Relaxed crystal structures

ZrFe3 (P63/mmc), relaxed in r2SCAN:
{"group": "P6_3/mmc", "cell": {"a": 4.97, "c": 16.04}, "sites": [["Zr", "2c", "1/3", "2/3", 0.25], ["Zr", "4f", "1/3", "2/3", 0.0373], ["Fe", "2a", 0, 0, 0], ["Fe", "2b", 0, 0, 0.25], ["Fe", "2d", "1/3", "2/3", 0.75], ["Fe", "12k", 0.1673, 0.3346, 0.6253]]}
